Relaxed point defects in TeO2 (P43212)

Each is one defect in a periodic cell, named by the atoms that it adds and removes. Nearby atoms may have rearranged, and its site needn't be the most stable one. Unless it was free, the lattice is the bulk crystal's, which may come from another functional.

Te in place of one O atom (O31Te17, charge +2), loosely relaxed in r2SCAN+rVV10:
48
Lattice="-9.575 0 0 0 -9.575 0 -4.7875 -4.7875 7.6302" pbc="T T T"
Te -9.426 -9.396 0.013
Te -9.515 -4.674 0.036
Te -4.799 -9.355 0.082
Te -4.767 -5.005 0.36
O -1.078 -7.784 0.503
O -1.296 -3.166 0.47
O -5.874 -7.781 0.622
O -5.976 -3.237 0.742
O -3.426 -9.026 1.316
O -8.299 -8.923 1.473
O -8.462 -4.091 1.506
O -3.564 -4.346 1.663
Te -2.244 -7.305 1.901
Te -2.35 -2.558 1.896
Te -7.189 -7.203 1.962
Te -7.152 -2.492 1.985
O -10.335 -10.88 2.314
O -5.497 -10.751 2.395
O -10.253 -5.999 2.385
O -5.607 -5.798 2.479
O -11.266 -8.427 3.311
O -6.472 -8.25 3.379
O -11.322 -3.585 3.373
O -6.597 -3.491 3.496
Te -9.686 -9.767 3.69
Te -4.854 -9.742 3.848
Te -9.74 -4.814 3.774
Te -4.886 -4.646 3.824
O -8.06 -6.377 4.024
O -8.473 -11.345 4.311
O -3.575 -11.275 4.295
O -3.814 -6.379 4.281
O -10.822 -5.516 5.149
O -6.052 -10.246 5.214
O -10.736 -10.142 5.239
Te -6.783 -7.02 5.329
O -5.979 -5.205 5.332
Te -7.333 -11.872 5.742
Te -12.254 -7.011 5.661
Te -12.028 -11.768 5.763
Te -9.284 -7.91 6.099
O -8.956 -13.151 6.239
O -4.053 -13.02 6.273
O -4.269 -8.263 6.269
O -8.089 -6.417 6.812
O -12.543 -10.585 7.126
O -12.593 -5.873 7.127
O -7.85 -10.757 7.192

Te in place of one O atom (O31Te17, charge -2), loosely relaxed in r2SCAN+rVV10:
48
Lattice="-9.575 0 0 0 -9.575 0 -4.7875 -4.7875 7.6302" pbc="T T T"
O -6.517 -2.903 0.338
Te -4.364 -5.793 0.477
O -1.324 -3.159 0.467
O -6.038 -8.007 0.631
O -1.359 -7.836 0.581
O -8.53 -8.85 1.449
O -3.595 -9.056 1.529
O -8.563 -4.12 1.522
O -3.651 -4.478 1.728
Te -2.326 -2.501 1.926
Te -7.284 -2.398 1.92
Te -2.449 -7.364 2.045
Te -7.215 -7.349 1.95
O -10.449 -10.828 2.332
O -5.521 -10.791 2.299
O -10.293 -6.047 2.445
O -5.514 -6.069 2.537
O -6.482 -3.585 3.149
O -11.299 -3.612 3.336
O -6.642 -8.485 3.359
Te -4.893 -9.674 3.678
O -11.383 -8.636 3.73
Te -9.663 -4.82 3.725
Te -4.779 -4.714 3.689
Te -9.777 -9.682 3.886
O -8.096 -6.278 4.077
O -8.236 -11.383 4.217
O -3.514 -11.236 4.173
O -3.601 -6.321 4.293
O -5.842 -10.349 5.148
O -10.572 -10.787 5.205
O -10.661 -5.381 5.234
O -5.884 -5.137 5.205
Te -7.129 -11.9 5.622
Te -7.03 -6.853 5.594
Te -12.142 -11.853 5.728
Te -12.115 -6.91 5.804
O -4.221 -8.137 6.326
O -4.398 -12.727 6.387
O -8.898 -12.875 6.463
Te -9.253 -8.123 6.453
O -7.571 -10.501 6.828
O -12.671 -5.506 6.949
O -12.533 -10.497 6.994
O -7.549 -5.572 7.004
Te -4.817 -14.123 7.578
Te -14.284 -9.445 7.595
Te -9.342 -4.76 7.558

Te in place of one O atom (O31Te17, charge -4), loosely relaxed in r2SCAN+rVV10:
48
Lattice="-9.575 0 0 0 -9.575 0 -4.7875 -4.7875 7.6302" pbc="T T T"
Te -9.501 -4.784 0.024
Te -9.445 -9.566 0.062
Te -5.046 -5.295 0.311
O -6.229 -2.671 0.331
O -5.95 -8.126 0.553
O -1.271 -3.223 0.554
O -1.143 -8.041 0.716
O -3.6 -8.983 1.542
O -8.399 -4.191 1.454
O -8.274 -8.864 1.587
O -3.939 -4.307 1.704
Te -7.193 -2.328 1.835
Te -2.359 -7.292 1.908
Te -7.124 -7.355 1.952
Te -2.341 -2.497 1.975
O -10.514 -5.807 2.206
O -5.571 -10.652 2.317
O -10.487 -10.846 2.404
O -5.34 -6.179 2.53
O -6.354 -3.498 3.029
O -6.468 -8.381 3.433
O -11.381 -3.586 3.405
O -11.349 -8.24 3.456
Te -4.809 -4.725 3.595
Te -4.913 -9.586 3.737
O -8.543 -6.737 3.704
Te -9.515 -5.116 3.672
Te -9.668 -9.682 3.912
O -3.676 -11.394 4.17
O -8.333 -11.224 4.364
O -3.739 -6.425 4.512
O -6.433 -5.17 4.714
O -10.705 -5.542 5.113
O -10.879 -10.474 5.175
O -5.9 -10.271 5.172
Te -12.157 -11.992 5.599
Te -7.093 -11.928 5.689
Te -11.998 -7.006 5.771
Te -6.242 -6.599 6.004
Te -8.891 -8.249 6.184
O -8.838 -13.077 6.281
O -4.402 -13.122 6.272
O -4.105 -8.321 6.386
O -12.69 -10.828 6.984
O -12.51 -5.644 7.036
O -7.251 -10.91 7.187
O -7.397 -5.648 7.255
Te -9.347 -14.299 7.615

Te in place of one O atom (O31Te17, charge +3, atomic moments summing to 0.7 μB), loosely relaxed in r2SCAN+rVV10:
48
Lattice="-9.575 0 0 0 -9.575 0 -4.7875 -4.7875 7.6302" pbc="T T T"
Te -9.445 -9.402 0.022
Te -9.505 -4.668 0.046
Te -4.783 -9.321 0.101
Te -4.624 -5.142 0.353
O -1.02 -7.767 0.535
O -1.229 -3.107 0.499
O -5.884 -7.766 0.64
O -5.912 -3.21 0.652
O -3.394 -9.004 1.319
O -8.257 -8.959 1.462
O -8.388 -4.067 1.459
O -3.526 -4.37 1.686
Te -2.205 -7.294 1.918
Te -7.223 -7.237 1.942
Te -7.131 -2.458 1.917
Te -2.286 -2.511 1.922
O -5.483 -10.707 2.343
O -10.315 -10.801 2.352
O -10.249 -5.947 2.365
O -5.619 -5.783 2.409
O -11.239 -8.377 3.364
O -6.458 -8.199 3.406
O -11.267 -3.538 3.399
O -6.547 -3.462 3.418
Te -4.835 -9.754 3.832
Te -9.677 -9.735 3.779
Te -9.749 -4.819 3.805
Te -4.882 -4.667 3.76
O -8.239 -6.531 4.15
O -3.897 -6.435 4.245
O -8.467 -11.346 4.298
O -3.586 -11.293 4.284
O -10.893 -5.506 5.131
O -6.057 -10.271 5.173
O -6.06 -5.28 5.246
O -10.761 -10.155 5.28
Te -6.824 -7.043 5.324
Te -12.336 -7.027 5.63
Te -7.291 -11.882 5.688
Te -12.055 -11.795 5.765
O -4.081 -13.066 6.248
O -4.302 -8.292 6.215
O -8.954 -13.102 6.264
Te -9.473 -7.79 6.316
O -8.107 -6.458 6.888
O -12.581 -10.63 7.144
O -12.649 -5.923 7.123
O -7.737 -10.723 7.155

Te in place of one O atom (O31Te17, charge +1, atomic moments summing to 0.8 μB), loosely relaxed in r2SCAN+rVV10:
48
Lattice="-9.575 0 0 0 -9.575 0 -4.7875 -4.7875 7.6302" pbc="T T T"
Te -9.45 -9.425 0.015
Te -4.69 -9.414 0.03
Te -9.477 -4.717 0.015
Te -4.811 -5.046 0.317
O -1.294 -3.193 0.44
O -1.092 -7.81 0.514
O -5.889 -7.862 0.633
O -5.986 -3.249 0.674
O -3.46 -8.945 1.372
O -8.33 -8.966 1.479
O -8.446 -4.114 1.488
O -3.598 -4.373 1.603
Te -2.361 -2.569 1.849
Te -2.253 -7.289 1.901
Te -7.139 -2.485 1.933
Te -7.147 -7.3 1.978
O -10.37 -10.874 2.267
O -5.508 -10.762 2.375
O -10.211 -6.038 2.41
O -5.6 -5.851 2.524
O -11.298 -8.419 3.32
O -11.328 -3.608 3.313
O -6.538 -8.363 3.401
O -6.577 -3.477 3.438
Te -9.745 -9.773 3.684
Te -4.928 -9.717 3.839
Te -9.708 -4.823 3.773
Te -4.859 -4.63 3.785
O -8.073 -6.281 4.15
O -8.467 -11.308 4.286
O -3.67 -11.323 4.304
O -3.822 -6.358 4.347
O -10.859 -10.269 5.133
O -10.827 -5.486 5.147
O -6.073 -10.249 5.242
O -5.958 -5.009 5.322
Te -6.824 -6.768 5.559
Te -7.34 -11.873 5.717
Te -12.07 -11.83 5.718
Te -12.207 -7.006 5.668
Te -9.19 -8.043 6.025
O -9.006 -13.091 6.21
O -4.078 -13.044 6.296
O -4.207 -8.308 6.268
O -7.725 -5.925 7.039
O -12.541 -10.65 7.12
O -12.581 -5.896 7.145
O -7.867 -10.811 7.203

Te in place of one O atom (O31Te17, charge -1, atomic moments summing to 0.7 μB), loosely relaxed in r2SCAN+rVV10:
48
Lattice="-9.575 0 0 0 -9.575 0 -4.7875 -4.7875 7.6302" pbc="T T T"
Te -4.467 -5.635 0.396
O -6.457 -2.927 0.355
O -1.355 -3.197 0.456
O -6.056 -7.973 0.6
O -1.288 -7.864 0.624
O -3.607 -8.99 1.55
O -8.479 -8.902 1.451
O -8.557 -4.133 1.526
O -3.678 -4.446 1.692
Te -2.326 -2.539 1.93
Te -7.269 -2.416 1.91
Te -7.208 -7.356 1.958
Te -2.321 -7.343 2.103
O -10.407 -10.896 2.324
O -5.532 -10.78 2.289
O -10.241 -6.111 2.505
O -5.557 -6.021 2.5
O -6.496 -3.551 3.214
O -11.309 -3.669 3.333
O -6.606 -8.466 3.37
O -11.349 -8.529 3.49
Te -4.897 -9.69 3.687
Te -4.799 -4.727 3.691
Te -9.681 -9.76 3.808
Te -9.646 -4.84 3.783
O -3.568 -11.295 4.165
O -3.597 -6.363 4.247
O -8.11 -6.3 4.152
O -8.301 -11.32 4.273
O -10.717 -10.6 5.135
O -5.875 -10.347 5.157
O -5.869 -5.153 5.219
O -10.655 -5.415 5.264
Te -6.99 -6.82 5.649
Te -12.16 -11.856 5.712
Te -7.141 -11.88 5.655
Te -12.148 -6.935 5.799
Te -9.28 -8.169 6.31
O -4.233 -8.138 6.338
O -8.917 -12.847 6.448
O -4.376 -12.758 6.376
O -7.531 -10.535 6.93
O -12.657 -5.538 6.949
O -12.549 -10.517 6.997
O -7.565 -5.578 7.036
Te -9.363 -14.263 7.608
Te -4.793 -14.14 7.597
Te -14.284 -9.457 7.605
